Relaxed structures: amorphous SiO2/HfO2 with an oxide layer of 50% Ge and 50% V

Each slab has the added oxide between SiO2 below and HfO2 above. Learned potentials melted, quenched and relaxed it. DFT then relaxed only its middle, for up to 12 steps.

A slab (Ge4Hf24O114Si24V4), relaxed in r2SCAN:
170
Lattice="10.5 0 0 0 10.5 0 0 0 30" pbc="T T F"
O 2.688 8.373 5.435
O 8.114 7.74 5.532
O 5.634 8.903 5.474
O 8.917 5.226 5.767
O 0.233 7.231 5.756
O 9.83 2.774 5.979
O 2.514 5.866 6.105
Si 4.132 8.754 6.137
O 7.098 3.295 6.183
Si 9.237 6.753 6.195
O 1.936 1.716 6.255
Si 1.753 7.309 6.282
Si 7.04 8.724 6.279
O 4.581 2.198 6.444
O 4.945 4.82 6.425
Si 8.638 3.799 6.48
O 7.721 10.191 6.498
O 3.812 10.216 6.745
Si 0.407 1.832 6.806
Si 5.612 3.394 6.848
O 10.269 0.332 6.851
Si 3.354 1.25 6.956
Si 3.883 5.871 7
O 4.424 7.41 7.025
Si 8.854 0.055 7.61
O 9.16 6.843 7.818
O 6.888 8.104 7.8
O 1.863 7.658 7.902
O 8.757 3.938 8.107
O 0.353 2.418 8.345
O 3.043 1.366 8.524
O 8.46 1.379 8.46
O 5.71 3.415 8.453
O 3.432 5.638 8.555
Si 8.254 7.881 8.672
O 9.001 9.326 8.655
Si 9.342 2.672 8.938
Si 2.546 6.866 9.18
O 3.459 7.97 9.936
Si 5.442 3.043 9.991
O 5.967 1.488 10.109
Si 2.959 1.648 10.115
O 7.904 7.407 10.141
O 1.54 6.213 10.254
O 3.847 3.002 10.366
O 9.489 2.672 10.539
O 1.467 1.695 10.705
O 5.634 9.251 10.753
O 3.713 0.46 10.938
O 6.193 4.111 10.965
Si 5.331 0.328 11.067
Si 4.6 8.02 11.075
O 5.2 6.523 11.161
Si 0.067 1.868 11.486
O 9.83 6.461 11.562
Si 0.912 6.494 11.715
Si 8.437 7.238 11.655
O 9.99 0.439 11.985
Si 6.066 5.41 11.954
O 1.345 7.983 12.202
O 7.442 6.174 12.357
O 8.609 8.683 12.355
O 5.876 0.734 12.508
O 3.982 8.315 12.552
O 0.31 2.812 12.755
O 1.29 5.299 12.763
Si 9.264 9.979 13.093
O 5.424 4.922 13.369
V 2.494 8.621 13.416
Si 0.446 4.171 13.568
O 8.11 0.358 13.83
Si 6.647 1.056 13.877
O 9.477 4.726 13.974
O 6.848 2.659 14.137
O 2.82 10.275 14.07
O 10.388 9.428 14.165
O 6.324 8.395 14.402
O 2.45 7.596 14.612
Ge 6.048 4.082 14.762
O 5.637 0.552 15.015
O 1.173 3.723 14.971
Ge 3.974 0.136 15.353
Ge 8.904 5.45 15.447
O 9.19 7.146 15.438
O 7.259 4.949 15.738
V 5.676 8.156 15.836
V 10.126 8.633 15.796
O 4.673 3.864 15.876
O 4.94 6.548 15.857
O 3.369 1.479 16.272
O 4.253 9.172 16.256
O 9.162 9.643 16.497
V 0.92 3.924 16.678
O 9.913 4.801 16.767
O 0.933 8.311 16.913
O 6.838 8.28 17.083
Ge 4.49 2.561 17.181
O 2.263 4.793 17.169
O 6.035 1.844 17.4
Hf 4.111 5.702 17.361
O 0.778 2.511 17.58
O 5.042 4.121 18.358
O 3.322 2.529 18.584
O 3.01 6.912 18.61
O 5.502 6.565 18.719
Hf 1.704 8.529 18.799
O 2.958 10.157 18.835
O 5.685 10.073 18.941
O 8.172 10.117 18.89
O 0.469 10.216 18.878
O 7.866 3.195 18.986
O 8.085 6.565 18.951
Hf 6.893 1.239 19.076
Hf 1.694 1.314 19.072
Hf 6.868 8.394 19.114
Hf 6.822 4.967 19.263
O 10.447 4.829 19.972
O 0.198 8.045 20.033
O 0.15 1.686 20.319
Hf 9.516 10.145 20.317
O 5.401 1.632 20.378
Hf 9.369 3.222 20.401
Hf 4.143 3.316 20.373
Hf 9.489 6.516 20.398
Hf 4.131 6.693 20.401
Hf 4.288 10.15 20.369
O 5.41 8.306 20.608
O 5.479 4.897 20.726
O 8.179 1.32 20.831
O 2.841 1.427 20.828
O 2.935 4.918 20.806
O 2.863 8.416 20.787
O 8.219 8.434 20.819
O 8.079 4.907 20.923
O 4.034 3.164 22.49
O 9.285 3.156 22.492
O 4.04 6.656 22.49
O 9.289 6.659 22.489
O 4.039 10.154 22.492
O 9.288 10.155 22.491
O 1.509 3.157 22.687
O 6.759 3.157 22.686
O 1.515 6.659 22.681
O 6.764 6.658 22.689
O 1.512 10.157 22.687
O 6.762 10.156 22.683
Hf 2.625 1.408 22.976
Hf 7.876 1.407 22.976
Hf 2.628 4.908 22.974
Hf 7.876 4.907 22.975
Hf 2.631 8.408 22.976
Hf 7.88 8.407 22.977
Hf 0.039 3.156 24.076
Hf 5.288 3.157 24.073
Hf 0.046 6.657 24.071
Hf 5.293 6.657 24.075
Hf 0.043 10.155 24.075
Hf 5.296 10.155 24.074
O 3.999 1.413 24.445
O 9.248 1.408 24.449
O 9.249 4.91 24.446
O 4.004 8.406 24.45
O 9.255 8.409 24.449
O 1.189 1.406 24.503
O 6.439 1.405 24.499
O 1.189 4.908 24.497
O 3.996 4.91 24.45
O 6.438 4.906 24.5
O 1.196 8.406 24.498
O 6.445 8.409 24.501

A slab (Ge4Hf24O114Si24V4), relaxed in r2SCAN:
170
Lattice="10.5 0 0 0 10.5 0 0 0 30" pbc="T T F"
O 8.064 9.692 5.48
O 6.904 7.275 5.721
O 8.141 2.042 5.921
O 1.685 6.778 5.991
O 9.667 7.594 5.995
O 1.143 9.414 5.985
O 4.306 6.373 6.117
Si 8.178 8.204 6.185
O 1.596 1.596 6.298
O 2.412 4.269 6.359
Si 8.206 0.493 6.474
Si 0.683 7.931 6.519
Si 2.838 5.842 6.644
O 10.346 3.455 6.673
Si 5.647 7.048 6.773
Si 0.858 0.258 6.866
Si 1.409 3.101 6.932
O 9.749 0.4 6.989
Si 8.802 3.103 6.998
O 8.108 4.556 7.173
O 5.395 8.51 7.502
O 6.993 0.261 7.569
O 7.948 8.412 7.805
O 6.148 6.028 7.921
O 0.767 7.976 8.149
O 2.857 6.079 8.238
Si 6.639 9.309 8.238
O 8.52 2.298 8.394
O 1.36 10.481 8.389
O 1.627 2.932 8.519
Si 7.375 5.182 8.49
Si 0.899 9.18 9.24
O 8.456 6.03 9.342
O 6.852 3.969 9.424
Si 7.599 2.561 9.714
O 6.116 9.292 9.706
Si 3.398 5.82 9.776
O 9.876 9.547 9.826
O 6.297 1.594 9.917
Si 2.204 2.926 10.039
O 3.007 4.325 10.195
O 4.975 6.046 10.175
O 3.447 1.833 10.305
O 1.694 8.971 10.627
Si 4.978 1.646 10.893
O 0.843 2.812 10.928
Si 8.703 6.074 10.947
O 2.73 6.782 10.868
O 8.631 2.557 10.961
Si 9.216 9.153 11.245
O 9.299 7.528 11.322
Si 6.135 9.428 11.287
O 9.708 4.901 11.41
O 5.119 0.166 11.632
O 7.237 5.916 11.64
Si 5.699 6.398 11.593
O 7.702 9.655 11.6
Si 9.941 3.279 11.666
Si 2.207 7.965 11.802
O 5.342 2.888 11.88
O 5.65 8 11.886
O 10.015 9.896 12.457
O 3.205 8.829 12.738
O 2.706 3.52 12.801
O 4.912 5.606 12.795
Ge 4.431 3.952 12.911
O 1.319 7.178 12.897
O 9.956 2.956 13.234
O 3.057 1.004 13.619
Ge 3.729 9.947 13.919
Si 9.699 9.583 14.013
Si 2.864 2.542 14.137
O 9.546 7.973 14.085
O 5.482 9.804 14.1
Ge 0.379 6.916 14.317
O 4.365 3.184 14.527
O 0.005 5.3 14.632
O 8.229 10.027 14.621
O 6.982 7.472 14.839
O 0.407 10.159 14.895
V 6.79 9.09 15.021
O 1.649 2.733 15.158
Hf 10.305 3.431 15.201
O 3.334 9.601 15.627
O 8.537 2.325 15.721
O 1.024 7.566 15.918
O 6.868 4.394 16.231
O 4.931 6.598 16.181
O 6.054 1.397 16.525
O 8.989 7.045 16.538
O 3.454 1.587 16.568
V 7.199 2.688 16.645
Hf 1.427 9.843 16.559
O 6.279 9.175 16.658
Hf 7.084 6.279 16.75
O 3.329 4.553 16.856
O 10.257 3.93 17.165
Si 10.427 7.297 17.16
Hf 4.694 10.445 17.161
O 0.507 0.938 17.342
V 3.368 2.963 17.519
V 4.162 6.035 17.539
O 0.072 8.837 17.802
O 3.003 7.096 18.01
O 2.805 10.037 18.117
O 7.586 2.724 18.308
O 5.738 6.16 18.435
O 0.487 6.364 18.355
O 4.74 2.85 18.485
O 8.152 5.768 18.452
O 2.159 2.737 18.797
Ge 0.751 1.653 18.885
Hf 9.892 4.673 18.977
O 5.169 9.975 19.024
O 8.294 8.304 19.546
O 10.009 2.622 19.584
O 3.348 4.964 19.689
Hf 9.957 9.306 19.702
O 8.653 0.372 19.94
Hf 2.068 6.473 20.004
O 1.006 0.358 20.089
Hf 6.999 6.017 20.094
Hf 6.87 9.702 20.122
Hf 3.115 9.945 20.148
Hf 8.006 2.395 20.254
Hf 4.053 3.207 20.395
O 8.406 4.414 20.435
O 0.719 4.924 20.523
O 3.246 8.029 20.459
O 3.655 1.278 20.612
O 5.805 4.408 20.639
O 0.581 8.012 20.621
O 6.358 1.198 20.66
O 6.12 7.909 20.682
O 2.087 2.802 22.235
O 7.342 2.798 22.244
O 2.091 6.297 22.235
O 7.342 6.292 22.24
O 2.087 9.795 22.235
O 7.336 9.801 22.242
O 4.812 2.798 22.429
O 10.063 2.802 22.439
O 4.815 6.298 22.437
O 10.063 6.301 22.432
O 4.811 9.8 22.437
O 10.056 9.798 22.427
Hf 0.672 1.048 22.715
Hf 5.927 1.05 22.726
Hf 5.929 4.547 22.723
Hf 0.678 4.552 22.721
Hf 5.925 8.049 22.723
Hf 0.676 8.051 22.717
Hf 3.339 2.797 23.819
Hf 8.59 2.799 23.83
Hf 3.339 6.297 23.823
Hf 8.592 6.298 23.825
Hf 3.336 9.798 23.822
Hf 8.59 9.797 23.824
O 2.04 1.048 24.188
O 9.735 1.044 24.243
O 4.481 1.052 24.247
O 7.293 1.052 24.203
O 4.483 4.544 24.242
O 7.293 4.548 24.201
O 2.041 4.553 24.198
O 9.737 4.553 24.248
O 2.043 8.05 24.192
O 4.485 8.047 24.248
O 7.296 8.047 24.194
O 9.738 8.05 24.245

A slab (Ge4Hf24O114Si24V4), relaxed in r2SCAN:
170
Lattice="10.5 0 0 0 10.5 0 0 0 30" pbc="T T F"
O 3.106 8.949 5.375
O 0.48 10.253 5.405
O 5.95 8.423 5.527
O 4.925 0.256 5.856
O 8.492 9.428 5.963
O 8.967 1.576 6.105
Si 4.584 9.181 6.053
Si 1.683 9.349 6.099
O 7.892 6.78 6.202
Si 9.61 0.079 6.283
Si 7.364 8.308 6.371
O 0.907 7.991 6.492
O 6.48 2.259 6.619
O 8.209 4.13 6.795
O 10.202 5.732 6.914
Si 8.014 2.541 7.027
Si 5.309 1.259 7.06
Si 8.597 5.654 7.146
O 3.987 2.076 7.429
O 2.145 10.183 7.41
Si 0.682 6.831 7.57
O 4.511 8.769 7.648
O 10.131 0.107 7.84
O 2.105 6.207 7.942
O 7.072 8.589 7.954
O 5.833 0.377 8.323
Si 1.116 0.447 8.404
O 1.533 2.036 8.389
O 8.243 2.182 8.599
Si 3.064 2.583 8.627
Si 5.747 9.278 8.593
O 3.358 4.165 8.694
O 8.265 6.064 8.695
O 0.012 7.313 8.975
Si 2.675 5.5 9.262
Si 9.131 6.999 9.766
O 1.394 10.321 9.819
O 3.418 1.933 10.083
O 5.638 8.835 10.112
Si 8.163 2.112 10.222
O 3.562 6.492 10.151
O 1.561 4.892 10.309
O 8.729 8.453 10.405
O 8.648 0.624 10.665
O 9.129 3.306 10.791
O 6.692 2.475 10.866
O 9.305 6.009 11.029
O 3.492 9.908 11.103
Si 1.772 9.71 11.26
Si 9.149 9.733 11.366
O 1.873 8.075 11.51
Si 4.822 9.087 11.482
Si 3.075 7 11.633
Si 3.261 1.799 11.677
Si 9.353 4.581 11.749
O 0.195 9.81 11.813
Si 1.765 4.533 11.89
O 2.572 3.176 12.198
O 4.382 7.709 12.23
O 4.704 1.563 12.315
O 2.111 0.71 12.385
Si 6.102 2.403 12.397
O 0.289 4.441 12.497
O 2.605 5.755 12.543
O 5.858 9.703 12.532
O 8.504 9.544 12.843
O 8.322 4.587 13.024
O 5.571 3.786 13.17
O 7.279 1.846 13.34
O 7.254 7.043 13.31
Ge 7.061 8.77 13.376
O 10.145 1.839 13.452
Ge 1.005 0.931 13.837
V 8.438 6.007 14.417
O 9.663 7.212 14.36
O 0.811 9.706 14.369
Hf 8.63 2.826 14.462
Ge 5.517 3.558 14.921
O 6.683 9.348 15.02
O 1.853 1.574 15.216
O 4.569 2.129 15.207
O 9.283 4.78 15.199
O 1.59 7.222 15.213
V 0.286 8.377 15.276
O 7.068 3.394 15.609
O 4.891 4.985 15.827
O 7.219 6.287 15.77
O 9.331 1.847 16.058
O 9.241 8.923 16.056
Ge 3.278 1.634 16.239
V 7.61 9.207 16.464
O 4.46 7.438 16.581
V 5.731 6.236 16.703
Hf 2.514 7.351 16.985
O 0.923 8.703 17.01
O 3.608 0.147 17.058
O 3.078 3.056 17.318
Si 9.804 2.146 17.53
O 0.51 3.265 17.496
O 6.932 8.042 17.528
O 7.567 10.49 17.512
O 2.011 5.606 17.895
Si 1.891 3.919 17.979
O 5.776 5.763 18.349
O 10.093 0.759 18.387
O 8.737 2.769 18.599
O 2.578 8.311 18.782
O 5.605 0.457 18.994
O 9.009 5.782 19.03
Hf 0.591 9.468 19.02
Hf 3.821 9.961 18.989
O 2.035 0.548 19.148
Hf 6.945 9.308 19.248
O 9.095 8.919 19.266
O 5.118 8.355 19.508
O 1.947 3.919 19.605
Hf 8.897 4.115 20.118
O 0.652 7.681 20.146
Hf 1.878 6.029 20.221
Hf 9.108 1.172 20.293
Hf 5.684 6.508 20.303
Hf 9.176 7.136 20.395
Hf 5.656 1.711 20.543
Hf 2.081 1.97 20.548
O 3.958 2.676 20.526
O 10.447 2.627 20.639
O 7.259 7.783 20.599
O 7.475 2.61 20.658
O 7.355 0.068 20.844
O 3.79 5.777 20.753
O 3.824 0.116 20.911
O 7.265 5.225 20.891
O 0.111 5.296 20.929
O 0.18 10.444 20.87
O 2.022 1.249 22.499
O 5.524 1.249 22.503
O 9.024 1.25 22.503
O 2.025 6.501 22.508
O 5.524 6.497 22.506
O 9.027 6.501 22.505
O 2.027 3.973 22.698
O 5.526 3.97 22.699
O 9.027 3.973 22.703
O 2.027 9.222 22.701
O 5.527 9.22 22.697
O 9.025 9.222 22.699
Hf 0.276 5.088 22.99
Hf 3.777 5.087 22.988
Hf 7.276 5.085 22.988
Hf 0.275 10.336 22.984
Hf 3.777 10.334 22.983
Hf 7.277 10.336 22.986
Hf 2.026 2.498 24.085
Hf 5.525 2.498 24.089
Hf 9.026 2.498 24.089
Hf 5.526 7.749 24.089
Hf 9.025 7.75 24.09
Hf 2.025 7.751 24.093
O 0.275 1.203 24.456
O 3.775 1.203 24.454
O 7.277 1.202 24.46
O 0.279 3.644 24.513
O 3.776 3.644 24.513
O 7.275 3.644 24.515
O 0.275 6.455 24.464
O 3.777 6.453 24.461
O 7.276 6.454 24.459
O 0.275 8.897 24.512
O 3.777 8.895 24.514
O 7.274 8.895 24.514

A slab (Ge4Hf24O114Si24V4), relaxed in r2SCAN:
170
Lattice="10.5 0 0 0 10.5 0 0 0 30" pbc="T T F"
O 5.563 3.87 5.415
O 8.309 4.967 5.429
O 2.836 3.386 5.649
O 0.028 6.51 5.688
O 0.514 9.245 5.804
O 0.252 3.848 5.912
O 1.137 1.319 6.106
Si 7.028 4.199 6.116
Si 9.777 5.136 6.15
O 6.629 0.207 6.309
O 9.182 0.542 6.328
O 7.637 2.713 6.325
Si 4.324 3.213 6.291
O 4.456 1.588 6.419
Si 1.472 2.885 6.385
Si 0.607 7.782 6.518
O 4.326 9.26 6.468
Si 0.201 0.11 6.639
Si 7.81 1.194 6.824
O 2.194 7.564 6.837
Si 5.103 0.162 6.861
O 6.644 5.121 7.412
Si 3.623 8.075 7.407
O 4.559 6.758 7.621
O 4.365 4.037 7.713
O 9.522 5.233 7.738
O 10.154 7.907 7.842
O 1.792 2.909 7.977
Si 5.218 5.362 8.18
O 0.399 10.289 8.261
O 7.838 1.337 8.426
O 5.194 0.178 8.469
O 3.38 8.829 8.833
O 2.817 0.906 8.945
Si 10.381 8.952 9.074
Si 9.793 4.735 9.32
Si 3.892 10.291 9.303
Si 2.171 2.288 9.397
O 9.539 3.111 9.39
O 5.384 5.689 9.731
O 8.894 9.183 9.706
Si 8.276 2.12 9.751
O 0.827 5.055 9.957
O 3.016 3.511 10.074
O 0.879 8.373 10.21
O 7.086 3.087 10.306
O 8.668 5.374 10.355
O 1.189 1.859 10.651
O 4.277 10.457 10.83
O 8.575 1.001 10.891
Si 2.172 4.658 10.88
Si 8.545 9.899 11.132
Ge 7.514 4.435 11.346
O 3.318 5.765 11.305
Si 4.95 6.066 11.254
O 5.214 7.574 11.833
Si 0.832 8.794 11.776
O 7.122 9.415 11.772
O 6.053 5.133 12.045
O 9.887 9.493 11.983
O 2.108 9.722 12.075
Si 3.491 0.033 12.232
Si 1.558 2.26 12.202
O 1.664 3.889 12.241
O 2.974 1.53 12.63
O 8.384 3.682 12.69
Si 5.88 8.825 12.682
O 0.955 7.635 12.913
O 4.646 9.846 13.135
O 0.368 1.777 13.202
O 8.227 6.575 13.302
O 8.771 0.047 13.81
O 6.425 8.481 14.168
Si 8.292 3.66 14.303
V 10.005 0.806 14.401
Ge 0.91 8.262 14.559
O 0.742 10.007 14.618
O 6.821 4.059 14.828
V 8.646 6.428 14.825
O 8.855 2.303 14.979
O 9.294 4.808 14.971
O 9.926 7.558 15.231
O 2.462 7.785 15.255
O 6.882 0.353 15.861
O 4.285 3.878 15.885
O 7.275 6.622 16.022
Hf 6.665 8.716 16.099
O 9.645 0.569 16.404
Hf 6.045 4.664 16.527
O 4.674 6.393 16.489
O 2.256 5.407 16.596
V 3.077 6.85 16.597
V 7.871 1.383 16.735
O 0.744 8.855 17.09
O 7.454 3.137 17.205
O 5.146 9.006 17.236
Si 9.888 9.692 17.218
Ge 3.202 3.852 17.274
O 8.456 8.88 17.257
O 1.895 2.73 17.575
O 4.876 3.671 18.138
O 7.808 0.713 18.223
O 2.901 7.435 18.317
O 6.838 5.274 18.729
O 10.094 10.075 18.842
O 2.853 9.899 18.923
O 2.69 4.635 18.964
O 10.016 4.782 18.951
Hf 8.165 3.693 19.104
O 9.95 7.549 19.146
Hf 1.255 8.586 19.099
Hf 4.553 8.661 19.115
Hf 0.997 3.367 19.282
O 6.507 8.007 19.274
O 9.638 2.311 19.451
Hf 8.326 8.708 19.469
Ge 5.195 3.2 19.803
O 6.777 2.596 19.997
O 3.953 2.098 20.122
O 4.553 7.008 20.368
O 1.328 1.811 20.526
Hf 2.949 5.812 20.525
Hf 10 6.053 20.543
Hf 6.522 6.224 20.483
O 1.436 7.098 20.529
Hf 2.983 0.527 20.572
Hf 10.072 0.716 20.575
O 4.873 4.575 20.916
O 8.269 4.707 20.947
O 8.261 7.212 20.88
O 4.567 9.746 20.867
O 1.14 9.791 20.92
O 1.175 4.58 21.016
O 8.469 9.982 20.958
O 2.991 0.531 22.638
O 6.496 0.528 22.637
O 9.994 0.532 22.639
O 3 5.781 22.651
O 6.499 5.78 22.651
O 10.001 5.785 22.658
O 2.995 3.254 22.843
O 6.498 3.253 22.84
O 9.997 3.257 22.846
O 2.999 8.501 22.835
O 6.497 8.499 22.836
O 9.998 8.504 22.844
Hf 1.248 4.372 23.139
Hf 4.747 4.369 23.132
Hf 8.247 4.371 23.137
Hf 1.249 9.619 23.12
Hf 4.748 9.617 23.118
Hf 8.247 9.617 23.122
Hf 2.994 1.779 24.226
Hf 6.495 1.779 24.225
Hf 9.994 1.779 24.227
Hf 3.001 7.035 24.233
Hf 6.498 7.033 24.234
Hf 10 7.036 24.24
O 1.243 0.484 24.595
O 4.746 0.486 24.59
O 8.244 0.484 24.594
O 1.255 5.738 24.615
O 4.751 5.738 24.606
O 8.248 5.738 24.612
O 1.245 2.926 24.661
O 4.745 2.927 24.655
O 8.244 2.926 24.659
O 1.252 8.182 24.654
O 4.749 8.183 24.654
O 8.246 8.181 24.655

A slab (Ge4Hf24O114Si24V4), relaxed in r2SCAN:
170
Lattice="10.5 0 0 0 10.5 0 0 0 30" pbc="T T F"
O 8.124 0.929 5.439
O 9.106 3.44 5.64
O 7.974 6.078 5.583
O 0.269 1.223 5.711
O 7.489 8.835 5.656
O 5.513 0.102 5.753
Si 9.298 1.867 6.077
Si 7.098 10.354 6.101
O 2.879 0.58 6.252
O 4.642 2.486 6.344
Si 7.268 7.373 6.337
Si 8.251 4.642 6.362
O 5.643 7.14 6.377
O 1.047 9.253 6.516
Si 1.318 0.357 6.632
Si 4.408 0.924 6.636
O 6.774 4.021 6.562
O 4.247 4.987 6.599
O 2.831 7.26 6.695
Si 5.257 3.793 7.031
Si 4.265 6.544 7.019
Si 1.547 7.996 7.422
O 7.22 0.104 7.713
O 9.171 1.807 7.698
O 0.276 7.023 7.705
O 9.016 5.047 7.751
O 8.074 7.434 7.77
O 4.71 0.629 8.226
O 1.049 0.831 8.169
Si 9.333 6.546 8.325
O 5.75 8.758 8.53
O 5.366 3.629 8.643
O 4.401 6.579 8.641
Si 10.263 1.562 8.85
O 2.059 8.61 8.83
Si 6.03 10.327 8.767
O 2.837 3.448 9.203
O 0.19 3.051 9.35
Si 5.169 7.658 9.53
Si 4.317 3.397 9.857
O 9.422 6.608 9.942
O 9.827 0.65 10.126
Si 1.504 3.539 10.126
O 6.345 0.111 10.304
Si 2.606 8.838 10.319
O 6.329 6.969 10.388
O 4.166 8.457 10.509
O 1.38 5.065 10.623
O 4.252 1.977 10.684
O 2.449 10.39 10.761
O 4.54 4.607 10.916
O 1.854 7.718 11.181
O 1.757 2.452 11.318
O 9.667 8.787 11.333
Si 2.918 1.323 11.388
Si 9.46 7.181 11.472
Si 9.611 10.393 11.555
Si 1.605 6.226 11.733
Si 6.649 10.318 11.872
Si 6.567 7.201 11.975
O 8.151 0.295 12.108
O 8.097 6.791 12.255
O 6.404 8.778 12.283
Si 4.367 5.143 12.432
O 0.124 6.459 12.386
O 2.866 5.761 12.645
O 0.053 0.365 12.794
O 5.759 0.731 12.85
O 5.479 6.29 12.756
O 3.181 1.072 12.963
O 4.601 3.852 13.372
Si 4.475 0.605 13.789
O 10.018 2.765 13.99
V 10.114 1.231 14.327
O 1.948 8.217 14.255
O 4.345 9.616 14.361
O 9.657 8.423 14.624
Ge 4.129 3.389 14.973
O 2.369 3.539 14.965
O 4.581 1.628 15.1
V 0.466 7.688 15.148
O 8.693 0.837 15.221
Ge 3.218 8.726 15.363
O 0.928 1.127 15.615
O 0.197 5.978 15.705
O 4.998 4.431 16.041
O 4.021 7.339 16.012
Ge 1.624 2.6 16.254
O 6.276 9.944 16.448
O 0.981 8.372 16.61
O 2.971 9.95 16.664
Hf 7.902 0.382 17.035
O 0.311 3.551 17.082
Hf 4.796 0.461 17.154
O 3.071 2.388 17.22
Ge 0.745 5.35 17.219
Hf 4.331 5.857 17.214
O 6.416 1.853 17.252
O 9.873 10.195 17.418
O 2.478 5.313 17.466
V 1.011 9.97 17.651
O 1.372 1.011 18.543
O 8.444 1.702 18.67
O 5.338 6.843 18.702
O 0.138 5.84 18.773
O 5.089 9.486 18.843
O 4.682 1.523 18.949
O 4.745 4.231 18.908
O 7.67 9.694 18.851
O 8.088 4.218 18.966
Hf 6.518 2.812 19.056
O 7.903 7.245 19.137
O 1.172 9.101 19.053
Hf 9.87 3.133 19.243
Hf 3.119 2.857 19.272
O 1.3 3.642 19.454
V 6.504 8.213 19.47
O 2.913 6.636 20.185
Hf 8.355 0.326 20.419
Hf 1.398 5.436 20.438
Hf 1.259 0.134 20.494
Hf 4.663 0.154 20.497
Hf 7.981 5.627 20.452
Hf 4.671 5.733 20.47
O 6.606 1.52 20.554
O 10.072 1.639 20.553
O 2.922 1.494 20.689
O 6.438 4.365 20.889
O 9.822 4.55 20.896
O 6.324 6.975 20.918
O 3.112 4.264 20.957
O 6.468 9.441 20.956
O 3.002 9.538 20.98
O 9.939 9.609 20.98
O 1.213 0.217 22.597
O 4.713 0.224 22.593
O 8.213 0.224 22.596
O 1.217 5.467 22.601
O 4.714 5.476 22.598
O 8.213 5.477 22.601
O 1.215 2.941 22.791
O 4.714 2.949 22.794
O 8.217 2.951 22.789
O 1.214 8.191 22.782
O 4.715 8.198 22.796
O 8.213 8.198 22.794
Hf 2.964 4.063 23.083
Hf 6.465 4.067 23.079
Hf 9.967 4.065 23.082
Hf 2.963 9.311 23.075
Hf 6.463 9.315 23.081
Hf 9.964 9.314 23.076
Hf 1.213 1.474 24.182
Hf 4.713 1.476 24.179
Hf 8.214 1.48 24.178
Hf 1.214 6.729 24.18
Hf 4.713 6.726 24.185
Hf 8.213 6.73 24.185
O 2.962 0.181 24.547
O 9.963 0.184 24.549
O 6.461 0.186 24.55
O 2.962 2.623 24.611
O 6.466 2.627 24.604
O 9.964 2.626 24.608
O 2.966 5.434 24.555
O 6.462 5.436 24.553
O 9.964 5.436 24.554
O 2.959 7.876 24.606
O 6.464 7.878 24.613
O 9.967 7.878 24.605
